Computed properties of FrInO2 (I-42d)

The starting structure is a guess, made by putting other elements into another crystal's structure, with its cell estimated from like compounds, by learned potentials and a fit to DFT's volumes.

We optimised the atoms and lattice with plane-wave r2SCAN in our DFT code, keeping the symmetry. We then ran the hybrid HSE06 (our DFT code) on the result. For comparison we relaxed it with PBEsol (our DFT code) and the machine-learned potential PET-MAD-S 1.6.

Computing times, on virtual CPUs of a shared AMD EPYC server
Method | k-points | One run
r2SCAN (our DFT code) | 6×6×6 | 64 s on 1 CPU
PBEsol (our DFT code) | 6×6×6 | 47 s on 1 CPU
r2SCAN+D3(BJ)-ATM (our DFT code) | 6×6×6 | 43 s on 1 CPU
SCAN+rVV10 (VASP) | 6×6×6 | not given
HSE06 (our DFT code) | 3×3×3 | 59 s on 1 CPU
DD-r2SCANH (our DFT code) | 3×3×3 | 86 s on 1 CPU
PET-MAD-S 1.6 | n/a | under 1 s on 1 CPU
One run is the wall time to compute the 8-atom cell from scratch, at fixed geometry with those k-points, plus any analysis of its bands, orbitals and charges, which differs between methods. One run of DD-r2SCANH (our DFT code) leaves out the run for its permittivity.

The crystal is tetragonal, I-42d (No. 122), with a = 6.394 Å, c = 8.566 Å. Its sites are O 8d (0.384, 1/4, 0.125); In 4b (0, 0, 1/2); Fr 4a (0, 0, 0). Fr has 4 O at 3.12 Å; In has 4 O at 2.06 Å.

Band gap (eV): r2SCAN gives 2.24, HSE06 gives 3.10, PBEsol gives 1.67
Formation energy (eV/atom): r2SCAN gives −1.626, PBEsol gives −1.464
Volume per atom (Å³): r2SCAN gives 21.89, PBEsol gives 21.28, PET-MAD-S 1.6 gives 21.87
Mean static permittivity: r2SCAN gives 12.6, PBEsol gives 13.7
Bulk modulus (GPa): PBEsol gives 49
Harmonic-mean electron mass (m_e): r2SCAN gives 0.285, PBEsol gives 0.254
Harmonic-mean hole mass (m_e): PBEsol gives 2.91
Long-wavelength refractive index: r2SCAN gives 1.93, PBEsol gives 2.05
Shear modulus (GPa): PBEsol gives 17
Debye temperature from elasticity (K): PBEsol gives 184

In r2SCAN the valence edge is mainly O p. The hybrid DD-r2SCANH in our DFT code disagrees on the band gap, giving 4.29 eV.

At 0 K, r2SCAN finds no imaginary vibration at the zone centre, though PET-MAD-S 1.6 finds a vibration that is very soft or unstable.